Relaxed point defects in SbAsP2Ga4 (Pmn21)

Each is one defect in a periodic cell, named by the atoms that it adds and removes. Nearby atoms may have rearranged, and its site needn't be the most stable one. Unless it was free, the lattice is the bulk crystal's, which may come from another functional.

One Ga vacancy (As6Ga23P12Sb6, charge -2, atomic moments summing to 0.6 μB), relaxed in r2SCAN+rVV10:
47
Lattice="0 6.899 -6.5726 7.9577 0 -6.5726 -7.9577 -6.899 -6.5726" pbc="T T T"
Ga -0.009 -1.124 -17.096
As 0.024 1.226 -16.403
Ga 5.875 4.486 -14.085
Ga 0.015 -5.581 -13.978
Ga -1.942 -2.359 -14.048
Ga 1.965 -2.363 -14.024
Ga -0.015 1.168 -13.919
Ga 3.948 1.141 -13.826
Ga -3.974 1.16 -13.785
P -1.996 -4.577 -13.167
As -3.941 -1.219 -13.156
P 1.968 2.312 -13.156
P -1.99 2.322 -13.138
Sb -0.006 -1.203 -12.758
Ga -1.869 -4.479 -10.786
Ga 1.819 2.412 -10.769
Ga 6.032 2.417 -10.782
Ga 1.942 -4.415 -10.734
Ga -3.98 -1.356 -10.683
Ga 3.941 -1.363 -10.675
Ga -1.823 2.423 -10.736
Ga 3.987 5.59 -10.72
P 1.896 -2.227 -9.95
Sb -3.967 -5.728 -9.852
P -6.009 -2.299 -9.851
P -2.009 -2.331 -9.913
Sb -3.953 1.144 -9.888
As -0.002 1.093 -9.928
Sb 3.943 1.165 -9.893
P 1.998 4.607 -9.882
P 5.979 4.599 -9.871
Ga -2.102 -2.426 -7.564
Ga 2.081 -2.45 -7.625
Ga -0.01 1.36 -7.523
Ga 2.109 4.497 -7.506
Ga 3.983 1.156 -7.271
Sb 0.005 -1.139 -6.653
P -5.958 -4.57 -6.564
As -3.993 -1.224 -6.58
As 3.953 -1.218 -6.603
P -2.018 2.317 -6.588
P 1.996 2.324 -6.589
Sb 0.004 5.739 -6.581
Ga 1.904 2.432 -4.209
Ga 0.013 -1.147 -4.021
P -1.962 -2.274 -3.31
As 0 1.222 -3.303

One interstitial P atom (As6Ga24P13Sb6, charge +1), loosely relaxed in r2SCAN+rVV10:
49
Lattice="0 6.899 -6.5726 7.9577 0 -6.5726 -7.9577 -6.899 -6.5726" pbc="T T T"
Ga 0.027 -1.157 -17.087
As -0.058 1.206 -16.433
Ga -2.04 -2.426 -14.07
Ga 5.946 4.475 -14.089
Ga -0.016 -5.605 -13.977
Ga -0.223 1.222 -13.994
Ga -4.102 1.065 -13.794
P -2.045 -4.619 -13.238
Sb 0.087 -1.22 -13.169
As -3.94 -1.259 -13.102
P -2.145 2.146 -13.097
P 1.363 2.661 -12.953
P 2.531 0.927 -12.319
Ga -1.952 -4.522 -10.845
Ga 4.068 -1.402 -10.757
Ga 6.076 2.474 -10.776
Ga 1.857 -4.51 -10.738
Ga -1.986 2.352 -10.743
Ga 4.02 5.621 -10.716
Ga -3.953 -1.343 -10.641
Ga 0.037 -1.185 -10.566
Ga 1.564 2.627 -10.582
Sb 3.944 1.187 -10.036
P -5.963 -2.355 -9.882
P -1.927 -2.374 -9.894
P 2.032 -2.309 -9.907
P 5.994 4.622 -9.864
Sb -4.003 -5.738 -9.846
Sb -4.049 1.125 -9.763
As -0.112 1.148 -9.78
P 2.022 4.72 -9.781
Ga 2.12 -2.332 -7.554
Ga -1.913 -2.662 -7.529
Ga -5.796 -2.495 -7.518
Ga 0.001 1.28 -7.36
Ga 2.114 4.473 -7.418
Ga 3.922 1.103 -7.262
Ga -3.608 0.914 -7.199
As -3.777 -1.468 -6.639
Sb 0.013 -1.178 -6.575
As 4.028 -1.247 -6.606
P 1.988 2.279 -6.591
Sb 0.026 5.739 -6.56
P -6.013 -4.62 -6.542
P -1.893 2.358 -6.546
Ga 1.877 2.372 -4.215
Ga 0.007 -1.133 -3.961
P -1.92 -2.36 -3.299
As -0.037 1.218 -3.278

One interstitial P atom (As6Ga24P13Sb6, charge +3), loosely relaxed in r2SCAN+rVV10:
49
Lattice="0 6.899 -6.5726 7.9577 0 -6.5726 -7.9577 -6.899 -6.5726" pbc="T T T"
Ga -0.009 -1.162 -17.09
As -0.038 1.205 -16.453
Ga -2.188 -2.485 -14.142
Ga 0.004 -5.597 -13.973
Ga -0.113 1.333 -14.029
Ga 5.946 4.487 -14.05
Ga 4.176 1.223 -13.912
Ga -4.015 1.127 -13.819
P -2.001 -4.599 -13.168
As -3.961 -1.213 -13.125
Sb -0.026 -1.19 -13.127
P 1.994 2.204 -13.096
P -2.071 2.316 -13.112
P 2.156 0.169 -12.148
Ga -1.96 -4.51 -10.784
Ga 1.863 -4.505 -10.769
Ga -1.912 2.395 -10.75
Ga 6.084 2.417 -10.775
Ga -4.024 -1.341 -10.68
Ga 1.866 2.517 -10.674
Ga 3.979 5.612 -10.692
Ga 4.083 -1.391 -10.619
Ga -0.078 -1.182 -10.497
P -6.004 -2.331 -9.878
P -2.029 -2.342 -9.875
P 1.978 -2.303 -9.904
Sb -4.006 1.14 -9.903
As -0.007 1.196 -9.866
Sb 3.992 1.155 -9.89
P 5.962 4.585 -9.895
Sb -4.009 -5.742 -9.85
P 1.998 4.657 -9.827
Ga 2.088 -2.262 -7.567
Ga -5.876 -2.501 -7.533
Ga -1.959 -2.503 -7.549
Ga 2.102 4.472 -7.464
Ga 0.053 1.312 -7.418
Ga 3.958 1.12 -7.22
P -5.971 -4.611 -6.555
As 4.013 -1.246 -6.575
P -1.896 2.345 -6.555
P 2.011 2.307 -6.573
Sb 0.037 5.753 -6.556
As -4.002 -1.188 -6.543
Sb -0.01 -1.156 -6.538
Ga 1.874 2.387 -4.204
Ga 0.011 -1.133 -3.917
P -1.904 -2.357 -3.26
As -0.012 1.21 -3.265

One interstitial P atom (As6Ga24P13Sb6, charge -1), loosely relaxed in r2SCAN+rVV10:
49
Lattice="0 6.899 -6.5726 7.9577 0 -6.5726 -7.9577 -6.899 -6.5726" pbc="T T T"
Ga 0.068 -1.165 -17.074
As 0.072 1.241 -16.485
Ga -1.921 -2.771 -14.124
Ga 0.097 1.559 -14.077
Ga 0.08 -5.688 -13.952
Ga 5.9 4.467 -14.049
Ga -3.745 0.954 -13.775
Ga 3.969 1.158 -13.846
P -2.057 -4.882 -13.155
As -3.821 -1.423 -13.193
P -1.957 2.437 -13.134
P 2.047 2.373 -13.139
P 0.127 -2.659 -12.984
Sb -0.805 -0.376 -12.736
Ga 1.91 -4.441 -10.916
Ga -1.825 -4.457 -10.835
Ga 1.922 2.444 -10.757
Ga 6.08 2.394 -10.751
Ga -3.879 -1.311 -10.73
Ga 4.005 -1.273 -10.696
Ga -1.852 2.441 -10.741
Ga 4.023 5.581 -10.662
Ga 0.058 -0.994 -10.39
P -5.892 -2.315 -9.882
P 2.012 -2.292 -9.908
Sb -3.962 1.182 -9.905
P 6.056 4.564 -9.861
Sb -3.85 -5.757 -9.824
P -1.901 -2.291 -9.841
Sb 3.991 1.173 -9.825
P 2.027 4.596 -9.836
As 0.051 1.34 -9.687
Ga -5.85 -2.579 -7.546
Ga 2.062 -2.412 -7.531
Ga -2.157 -2.336 -7.484
Ga 2.132 4.395 -7.458
Ga 0.005 1.355 -7.268
Ga 3.903 0.995 -7.201
P -5.76 -4.799 -6.654
As 3.956 -1.308 -6.553
As -4.086 -1.177 -6.578
Sb -0.031 -1.151 -6.567
Sb 0.049 5.65 -6.553
P -2.031 2.309 -6.541
P 2.019 2.265 -6.496
Ga 1.987 2.38 -4.128
Ga 0.046 -1.149 -3.941
P -1.951 -2.271 -3.278
As 0.044 1.212 -3.266

One interstitial P atom (As6Ga24P13Sb6, charge -3), loosely relaxed in r2SCAN+rVV10:
49
Lattice="0 6.899 -6.5726 7.9577 0 -6.5726 -7.9577 -6.899 -6.5726" pbc="T T T"
Ga 0.006 -1.165 -16.892
As 0.03 1.292 -16.477
Ga 0.139 1.744 -14.051
Ga -1.941 -2.82 -13.962
Ga 1.916 -2.532 -13.976
Ga 5.894 4.528 -14.012
Ga 0.256 -5.559 -13.844
Ga -3.507 0.841 -13.775
Ga 3.936 1.155 -13.815
Sb -0.171 -0.625 -13.37
As -3.791 -1.462 -13.092
P -1.89 2.421 -13.141
P 2.098 2.444 -13.111
P 0.072 -3.437 -12.873
Ga 1.904 -4.486 -11.019
Ga -1.923 -4.542 -10.938
Ga -0.047 -1.134 -10.788
Ga -1.915 2.405 -10.75
Ga 3.945 -1.311 -10.708
Ga 6.055 2.348 -10.698
Ga 1.877 2.411 -10.741
Ga -3.981 -1.373 -10.637
Ga 3.985 5.508 -10.636
P 1.943 -2.327 -9.966
P -1.962 -2.363 -9.916
Sb -4.025 1.138 -9.868
Sb -3.882 -5.842 -9.799
P -5.973 -2.392 -9.784
Sb 3.928 1.13 -9.795
As -0.02 1.204 -9.832
P 6.001 4.485 -9.763
P 1.968 4.558 -9.784
Ga 2.031 -2.392 -7.583
Ga -2.209 -2.381 -7.528
Ga -0.115 1.336 -7.373
Ga 2.086 4.464 -7.374
Ga 3.655 1.021 -7.161
P -5.4 -4.851 -6.683
As 3.889 -1.295 -6.553
As -4.127 -1.2 -6.591
Sb -0.075 -1.154 -6.589
P 5.643 1.882 -6.624
P -2.082 2.328 -6.519
P 1.822 2.299 -6.489
Sb 0.018 5.761 -6.431
Ga 1.926 2.312 -4.088
Ga 0.002 -1.172 -3.933
P -1.999 -2.304 -3.269
As 0.008 1.161 -3.179

One interstitial P atom (As6Ga24P13Sb6, charge +2, atomic moments summing to 0.5 μB), loosely relaxed in r2SCAN+rVV10:
49
Lattice="0 6.899 -6.5726 7.9577 0 -6.5726 -7.9577 -6.899 -6.5726" pbc="T T T"
Ga 0.001 -1.156 -17.057
As -0.013 1.211 -16.413
Ga -2.26 -2.54 -14.17
Ga 0.004 -5.605 -13.966
Ga -0.117 1.37 -13.995
Ga 5.928 4.497 -14.039
Ga 4.197 1.217 -13.887
Ga -3.996 1.117 -13.805
P -2 -4.614 -13.138
Sb -0.139 -1.262 -13.137
As -3.975 -1.223 -13.111
P -2.067 2.341 -13.088
P 2.03 2.32 -13.078
P 2.006 0.091 -12.764
Ga -1.925 -4.503 -10.767
Ga 1.887 -4.497 -10.739
Ga -3.988 -1.349 -10.659
Ga -1.909 2.423 -10.718
Ga 6.072 2.405 -10.748
Ga 1.914 2.455 -10.677
Ga 3.949 5.603 -10.694
Ga 4.026 -1.303 -10.625
Ga -0.019 -1.133 -10.5
P -1.974 -2.334 -9.876
P 1.981 -2.295 -9.911
Sb -3.984 1.14 -9.878
As 0.002 1.226 -9.856
P 5.955 4.591 -9.903
Sb -3.984 -5.741 -9.839
P -5.985 -2.33 -9.849
Sb 3.999 1.171 -9.835
P 1.984 4.628 -9.822
Ga 2.071 -2.319 -7.571
Ga -5.871 -2.53 -7.496
Ga -1.966 -2.485 -7.547
Ga 2.077 4.476 -7.46
Ga 0.061 1.319 -7.412
Ga 3.972 1.118 -7.22
As 3.98 -1.252 -6.574
P 2.022 2.312 -6.555
P -5.966 -4.646 -6.526
As -3.925 -1.236 -6.541
Sb 0.007 -1.141 -6.538
P -1.886 2.356 -6.538
Sb 0.023 5.753 -6.527
Ga 1.89 2.39 -4.185
Ga 0.006 -1.141 -3.909
P -1.947 -2.316 -3.256
As 0.001 1.213 -3.259

One interstitial P atom (As6Ga24P13Sb6, charge -2, atomic moments summing to 0.5 μB), loosely relaxed in r2SCAN+rVV10:
49
Lattice="0 6.899 -6.5726 7.9577 0 -6.5726 -7.9577 -6.899 -6.5726" pbc="T T T"
Ga 0.038 -1.203 -17.06
As 0.056 1.221 -16.514
Ga -2.018 -2.841 -14.094
Ga 0.162 1.516 -14.09
Ga 5.883 4.474 -14.021
Ga 0.087 -5.495 -13.88
Ga -3.616 0.877 -13.762
Ga 3.967 1.131 -13.835
As -3.863 -1.471 -13.176
P -1.881 2.376 -13.151
P -2.215 -4.954 -13.126
P 0.114 -2.93 -13.095
P 2.073 2.352 -13.13
Sb -0.679 -0.529 -12.867
Ga 1.923 -4.476 -10.955
Ga -1.914 -4.53 -10.832
Ga -1.886 2.398 -10.757
Ga -3.923 -1.361 -10.72
Ga 3.97 -1.323 -10.694
Ga 1.892 2.398 -10.749
Ga 6.059 2.358 -10.725
Ga 3.975 5.526 -10.666
Ga 0.003 -1.057 -10.457
P -5.915 -2.363 -9.866
P -1.947 -2.35 -9.855
P 1.972 -2.334 -9.923
Sb -3.99 1.135 -9.887
Sb -3.908 -5.82 -9.796
Sb 3.959 1.135 -9.807
P 6.007 4.528 -9.843
P 1.97 4.551 -9.822
As 0.003 1.276 -9.722
Ga -5.814 -2.687 -7.535
Ga -2.178 -2.396 -7.485
Ga 2.029 -2.447 -7.539
Ga 2.048 4.406 -7.426
Ga -0.074 1.328 -7.292
Ga 3.773 0.997 -7.177
P -5.571 -4.872 -6.644
As 3.902 -1.322 -6.559
As -4.103 -1.218 -6.575
Sb -0.064 -1.179 -6.567
P -2.073 2.303 -6.521
P 1.9 2.257 -6.496
Sb 0.001 5.748 -6.548
Ga 1.931 2.33 -4.121
Ga -0.003 -1.167 -3.931
P -1.987 -2.318 -3.269
As 0.008 1.177 -3.219

One interstitial As atom (As7Ga24P12Sb6, charge +1), loosely relaxed in r2SCAN+rVV10:
49
Lattice="0 6.899 -6.5726 7.9577 0 -6.5726 -7.9577 -6.899 -6.5726" pbc="T T T"
Ga 0.052 -1.167 -17.141
As -0.087 1.17 -16.348
Ga -1.876 -2.655 -14.097
Ga 5.922 4.474 -14.079
Ga -0.212 -5.66 -14.004
Ga 0.008 1.315 -13.929
Ga -3.579 0.924 -13.808
Ga 3.937 1.116 -13.83
As -3.742 -1.458 -13.209
P 2.003 2.295 -13.158
P -2.131 -4.744 -13.098
Sb 0.024 -1.138 -13.141
P -1.89 2.378 -13.113
P 1.28 -4.143 -12.937
As -5.485 0.852 -12.331
Ga 1.901 2.388 -10.783
Ga 6.031 2.398 -10.837
Ga -1.867 2.487 -10.769
Ga -1.957 -4.531 -10.748
Ga -3.863 -1.385 -10.747
Ga 4.041 -1.262 -10.719
Ga 1.592 -4.244 -10.574
Ga 4.021 5.564 -10.645
Ga 0.029 -1.112 -10.528
Sb -3.987 1.201 -9.997
P -5.907 -2.288 -9.907
P -1.895 -2.347 -9.87
P 6.052 4.545 -9.889
P 2.016 4.558 -9.874
Sb -4.018 -5.763 -9.786
P 2.045 -2.152 -9.775
As -0.015 1.238 -9.848
Sb 3.978 1.174 -9.842
Ga -5.828 -2.299 -7.556
Ga -1.995 -2.406 -7.513
Ga 2.19 4.411 -7.509
Ga 2.13 -2.413 -7.415
Ga -0.005 1.305 -7.402
Ga 3.867 1.078 -7.216
P -2.029 2.29 -6.653
As -3.914 -1.232 -6.605
Sb 0.046 -1.148 -6.555
Sb 0.094 5.678 -6.603
As 4.034 -1.249 -6.531
P 1.956 2.288 -6.538
Ga 1.883 2.41 -4.158
Ga 0.05 -1.144 -3.939
P -1.944 -2.262 -3.293
As -0.032 1.22 -3.291

One interstitial As atom (As7Ga24P12Sb6, charge +3), loosely relaxed in r2SCAN+rVV10:
49
Lattice="0 6.899 -6.5726 7.9577 0 -6.5726 -7.9577 -6.899 -6.5726" pbc="T T T"
Ga -0.084 -1.189 -17.21
As -0.014 1.201 -16.415
As 1.907 -0.15 -15.005
Ga -2.096 -2.464 -14.162
Ga 5.874 4.501 -14.097
Ga -0.037 -5.627 -14.013
Ga -0.189 1.436 -13.939
Ga -3.985 1.104 -13.831
Ga 4.112 1.237 -13.819
P -2.007 -4.596 -13.196
As -3.95 -1.24 -13.213
Sb -0.038 -1.161 -13.185
P 1.975 2.288 -13.231
P -2.134 2.427 -13.14
Ga -1.957 -4.451 -10.853
Ga 1.906 -4.467 -10.76
Ga -3.89 -1.324 -10.781
Ga 1.92 2.42 -10.835
Ga 6.059 2.418 -10.792
Ga -1.824 2.516 -10.8
Ga 3.961 5.594 -10.757
Ga 3.985 -1.265 -10.698
Ga 0.079 -1.086 -10.514
Sb -3.961 -5.734 -9.861
P -1.891 -2.298 -9.943
P 2.013 -2.29 -9.906
Sb -3.913 1.174 -9.902
Sb 3.979 1.19 -9.884
As 0.022 1.262 -9.883
P 1.989 4.603 -9.943
P 5.947 4.586 -9.924
P -5.948 -2.204 -9.828
Ga -2.055 -2.358 -7.58
Ga 2.102 4.484 -7.582
Ga 2.068 -2.408 -7.538
Ga -5.852 -2.654 -7.409
Ga 0.043 1.338 -7.422
Ga 3.961 1.143 -7.257
As -3.998 -1.201 -6.634
As 3.968 -1.215 -6.618
Sb 0.002 -1.129 -6.61
P -1.929 2.362 -6.58
P 2.016 2.358 -6.598
Sb 0.019 5.72 -6.65
P -5.993 -4.749 -6.532
Ga 1.912 2.344 -4.244
Ga 0.023 -1.121 -4.001
P -1.96 -2.25 -3.326
As 0.009 1.242 -3.306

One interstitial As atom (As7Ga24P12Sb6, charge -1), loosely relaxed in r2SCAN+rVV10:
49
Lattice="0 6.899 -6.5726 7.9577 0 -6.5726 -7.9577 -6.899 -6.5726" pbc="T T T"
Ga 0.048 -1.171 -17.075
As 0.061 1.238 -16.511
Ga -1.994 -2.751 -14.129
Ga 0.071 1.565 -14.105
Ga 5.876 4.46 -14.059
Ga 0.063 -5.68 -13.974
Ga 3.953 1.158 -13.871
Ga -3.747 0.934 -13.802
P -2.092 -4.882 -13.185
As -3.91 -1.439 -13.221
P 2.025 2.36 -13.166
P -1.981 2.456 -13.158
As 0.14 -2.691 -12.927
Sb -0.933 -0.336 -12.799
Ga -1.857 -4.488 -10.857
Ga 1.909 -4.45 -10.934
Ga -3.917 -1.332 -10.762
Ga -1.873 2.428 -10.767
Ga 1.896 2.419 -10.786
Ga 6.066 2.384 -10.764
Ga 3.991 -1.285 -10.707
Ga 4 5.556 -10.677
Ga 0.005 -1.039 -10.468
P -5.914 -2.336 -9.906
P -1.944 -2.318 -9.871
P 1.988 -2.295 -9.933
Sb -3.978 1.159 -9.929
P 1.994 4.57 -9.862
P 6.036 4.554 -9.869
Sb -3.878 -5.781 -9.845
Sb 3.971 1.163 -9.844
As 0.027 1.299 -9.734
Ga -5.802 -2.593 -7.58
Ga 2.041 -2.423 -7.556
Ga -2.17 -2.326 -7.515
Ga 2.059 4.37 -7.485
Ga -0.022 1.337 -7.31
Ga 3.875 0.978 -7.223
P -5.76 -4.814 -6.68
As 3.927 -1.324 -6.567
As -4.081 -1.169 -6.591
Sb -0.044 -1.161 -6.595
P -2.046 2.301 -6.559
Sb 0.013 5.659 -6.555
P 1.983 2.244 -6.523
Ga 1.963 2.359 -4.157
Ga 0.016 -1.169 -3.968
P -1.972 -2.291 -3.287
As 0.025 1.192 -3.286

One interstitial As atom (As7Ga24P12Sb6, charge -3), loosely relaxed in r2SCAN+rVV10:
49
Lattice="0 6.899 -6.5726 7.9577 0 -6.5726 -7.9577 -6.899 -6.5726" pbc="T T T"
Ga -0.035 -1.184 -17.018
As -0.027 1.173 -16.336
Ga -2.108 -2.495 -14.071
Ga 5.98 4.527 -14.062
Ga -0.003 -5.62 -13.996
Ga -0.053 1.359 -13.859
Ga 3.925 1.125 -13.781
Ga -3.981 1.049 -13.73
P -2.002 -4.635 -13.148
As -3.987 -1.309 -13.14
P -2.066 2.295 -13.083
P 1.981 2.427 -13.126
Sb -0.214 -1.097 -13.013
As 2.41 -0.812 -12.975
Ga 3.902 -1.289 -10.882
Ga -1.919 -4.551 -10.764
Ga 1.866 2.395 -10.755
Ga 5.994 2.378 -10.799
Ga 1.874 -4.543 -10.728
Ga -4.022 -1.415 -10.69
Ga -1.956 2.402 -10.709
Ga 3.939 5.561 -10.679
Ga -0.059 -1.199 -10.405
P -6.03 -2.399 -9.865
P 5.935 4.544 -9.851
Sb -4.012 -5.777 -9.812
P -2.028 -2.407 -9.846
P 1.997 -2.358 -9.848
Sb -4.013 1.077 -9.819
Sb 3.935 1.13 -9.833
As -0.026 1.197 -9.801
P 1.953 4.574 -9.844
Ga -5.257 -2.796 -7.669
Ga -2.858 -2.739 -7.668
Ga 2.166 -2.373 -7.499
Ga 2.069 4.475 -7.487
Ga -0.006 1.327 -7.327
Ga 3.963 1.133 -7.232
Sb 0.069 -1.161 -6.626
As 4.055 -1.212 -6.56
P 2.005 2.327 -6.575
P -2.022 2.413 -6.585
P -5.999 -4.704 -6.53
Sb 0.043 5.763 -6.513
As -2.632 -0.743 -6.333
Ga 1.86 2.36 -4.218
Ga -0.02 -1.187 -4.026
P -2.009 -2.3 -3.271
As -0.051 1.175 -3.303

One interstitial As atom (As7Ga24P12Sb6, charge +2, atomic moments summing to 0.6 μB), loosely relaxed in r2SCAN+rVV10:
49
Lattice="0 6.899 -6.5726 7.9577 0 -6.5726 -7.9577 -6.899 -6.5726" pbc="T T T"
Ga -0.015 -1.194 -17.153
As -0.002 1.19 -16.399
As 2.027 -0.133 -14.793
Ga -2.102 -2.461 -14.159
Ga 5.878 4.531 -14.11
Ga -0.025 -5.626 -14.024
Ga -3.996 1.104 -13.853
Ga -0.126 1.45 -13.918
Ga 4.08 1.326 -13.774
P -1.991 -4.591 -13.191
As -3.954 -1.237 -13.194
Sb -0.031 -1.162 -13.182
P -2.134 2.415 -13.157
P 1.976 2.398 -13.151
Ga -1.917 -4.494 -10.829
Ga 1.901 -4.487 -10.752
Ga -3.944 -1.357 -10.752
Ga 6.082 2.418 -10.792
Ga -1.857 2.493 -10.807
Ga 1.914 2.467 -10.776
Ga 3.945 -1.268 -10.715
Ga 3.973 5.602 -10.739
Ga 0.054 -1.109 -10.537
P -1.917 -2.313 -9.957
Sb -3.968 -5.741 -9.886
P -5.963 -2.382 -9.933
P 1.991 -2.299 -9.895
Sb -3.932 1.152 -9.884
As 0.009 1.25 -9.91
Sb 3.989 1.19 -9.908
P 1.982 4.635 -9.905
P 5.97 4.59 -9.925
Ga -5.88 -2.687 -7.556
Ga -2.059 -2.369 -7.6
Ga 2.065 -2.345 -7.521
Ga 0.029 1.336 -7.466
Ga 2.088 4.486 -7.547
Ga 3.99 1.146 -7.291
As -4.015 -1.198 -6.66
P 2.019 2.314 -6.665
As 3.979 -1.191 -6.611
Sb -0.029 -1.11 -6.611
P -1.91 2.395 -6.588
Sb 0.014 5.732 -6.614
P -5.989 -4.728 -6.533
Ga 1.914 2.341 -4.318
Ga 0.001 -1.124 -3.996
P -1.988 -2.259 -3.345
As 0.022 1.22 -3.323

One interstitial Sb atom (As6Ga24P12Sb7, charge +1), relaxed in r2SCAN+rVV10:
49
Lattice="0 6.899 -6.5726 7.9577 0 -6.5726 -7.9577 -6.899 -6.5726" pbc="T T T"
Ga 0.044 -1.161 -17.084
As -0.028 1.199 -16.435
Ga -2.106 -2.483 -14.116
Ga 5.934 4.481 -14.085
Ga -0.021 -5.607 -13.974
Ga -0.247 1.207 -14.015
Ga -4.113 1.053 -13.801
P -2.042 -4.638 -13.208
Sb 0.029 -1.297 -13.19
As -3.946 -1.27 -13.11
P -2.156 2.134 -13.113
P 1.085 2.861 -12.891
Sb 2.351 0.72 -12.395
Ga -1.919 -4.51 -10.828
Ga -1.929 2.368 -10.776
Ga 6.079 2.465 -10.777
Ga 1.885 -4.507 -10.723
Ga -3.934 -1.361 -10.655
Ga 4.088 -1.384 -10.728
Ga 4.024 5.628 -10.72
Ga 0.042 -1.178 -10.568
Ga 1.635 2.65 -10.529
P -1.907 -2.369 -9.88
P -5.944 -2.349 -9.871
P 2.04 -2.304 -9.908
Sb 3.982 1.204 -9.932
P 6.001 4.617 -9.885
Sb -3.979 -5.732 -9.849
Sb -3.99 1.116 -9.85
As -0.086 1.168 -9.772
P 2.026 4.763 -9.765
Ga 2.089 -2.315 -7.555
Ga -1.855 -2.683 -7.523
Ga -5.774 -2.525 -7.507
Ga -0.005 1.336 -7.352
Ga 2.102 4.477 -7.411
Ga -3.549 0.893 -7.324
Ga 3.93 1.089 -7.238
As -3.732 -1.492 -6.634
As 4.011 -1.261 -6.601
Sb 0.003 -1.108 -6.567
P 1.997 2.288 -6.58
Sb 0.018 5.739 -6.553
P -6.015 -4.64 -6.532
P -1.915 2.367 -6.549
Ga 1.896 2.381 -4.208
Ga 0.013 -1.111 -3.953
P -1.9 -2.359 -3.298
As -0.02 1.236 -3.274

One interstitial Sb atom (As6Ga24P12Sb7, charge +3), relaxed in r2SCAN+rVV10:
49
Lattice="0 6.899 -6.5726 7.9577 0 -6.5726 -7.9577 -6.899 -6.5726" pbc="T T T"
Ga -0.249 -1.248 -17.068
As 0.031 1.229 -16.454
Ga 5.721 4.381 -14.157
Ga -1.993 -2.495 -14.061
Ga -0.041 -5.588 -14.03
Ga 0.078 1.303 -13.965
Ga -3.842 1.198 -13.888
Ga 3.978 1.124 -13.75
P -2.016 -4.619 -13.156
As -3.912 -1.2 -13.154
P -1.912 2.335 -13.178
Sb 0.013 -1.155 -13.146
P 2.026 2.331 -13.148
Sb -5.944 0.026 -11.665
Ga -1.893 -4.512 -10.818
Ga 1.893 2.425 -10.778
Ga 6.029 2.383 -10.793
Ga -1.815 2.471 -10.835
Ga 1.953 -4.222 -10.703
Ga 4.019 -1.252 -10.719
Ga 3.915 5.6 -10.698
Ga -3.7 -1.371 -10.612
Ga 0.048 -1.083 -10.533
Sb -3.967 -5.724 -9.894
P -5.949 -2.257 -9.912
Sb 3.968 1.179 -9.863
P 1.957 4.607 -9.879
P -1.794 -2.394 -9.825
P 2.032 -2.134 -9.802
Sb -3.876 1.239 -9.819
As 0.005 1.245 -9.849
P 5.836 4.514 -9.829
Ga -1.993 -2.403 -7.465
Ga -5.854 -2.322 -7.527
Ga 2.1 4.453 -7.53
Ga 2.09 -2.393 -7.442
Ga 0.021 1.326 -7.41
Ga 3.967 1.137 -7.261
P -5.928 -4.601 -6.585
As -3.933 -1.236 -6.597
As 3.989 -1.199 -6.563
Sb 0.032 -1.116 -6.555
P -1.997 2.291 -6.591
P 2.013 2.321 -6.59
Sb -0.111 5.655 -6.637
Ga 1.916 2.428 -4.244
Ga 0.012 -1.104 -3.946
P -1.967 -2.281 -3.334
As 0.014 1.262 -3.309

One interstitial Sb atom (As6Ga24P12Sb7, charge -1), loosely relaxed in r2SCAN+rVV10:
49
Lattice="0 6.899 -6.5726 7.9577 0 -6.5726 -7.9577 -6.899 -6.5726" pbc="T T T"
Ga 0.053 -1.184 -17.045
As 0.072 1.232 -16.505
Ga -2.117 -2.706 -14.125
Ga 0.047 1.605 -14.107
Ga 0.077 -5.649 -13.971
Ga 5.872 4.474 -14.037
Ga 3.961 1.175 -13.867
Ga -3.688 0.916 -13.818
P -2.109 -4.862 -13.195
As -4.027 -1.446 -13.237
P 2.019 2.335 -13.157
P -1.979 2.536 -13.156
Sb 0.191 -2.674 -12.853
Sb -1.118 -0.233 -12.843
Ga -1.854 -4.506 -10.858
Ga 1.934 -4.46 -10.919
Ga -3.922 -1.322 -10.79
Ga -1.86 2.443 -10.776
Ga 1.904 2.397 -10.786
Ga 6.075 2.375 -10.76
Ga 3.997 -1.3 -10.682
Ga 4.001 5.542 -10.663
Ga -0.008 -1.088 -10.51
P -5.891 -2.35 -9.924
P -1.963 -2.325 -9.886
P 2.004 -2.309 -9.889
Sb -3.955 1.158 -9.925
P 6.034 4.545 -9.863
P 1.98 4.553 -9.868
Sb -3.872 -5.795 -9.848
Sb 3.978 1.153 -9.841
As 0.028 1.258 -9.779
Ga -5.64 -2.618 -7.624
Ga 2.061 -2.442 -7.522
Ga -2.145 -2.273 -7.535
Ga 1.982 4.333 -7.499
Ga -0.03 1.313 -7.344
Ga 3.865 0.976 -7.22
P -5.698 -4.829 -6.682
Sb -0.022 -1.166 -6.594
As -4.031 -1.14 -6.571
P -2.03 2.306 -6.56
As 3.924 -1.323 -6.545
P 1.955 2.221 -6.536
Sb -0.006 5.683 -6.535
Ga 1.97 2.343 -4.172
Ga 0.012 -1.172 -3.967
P -1.964 -2.292 -3.264
As 0.036 1.189 -3.282
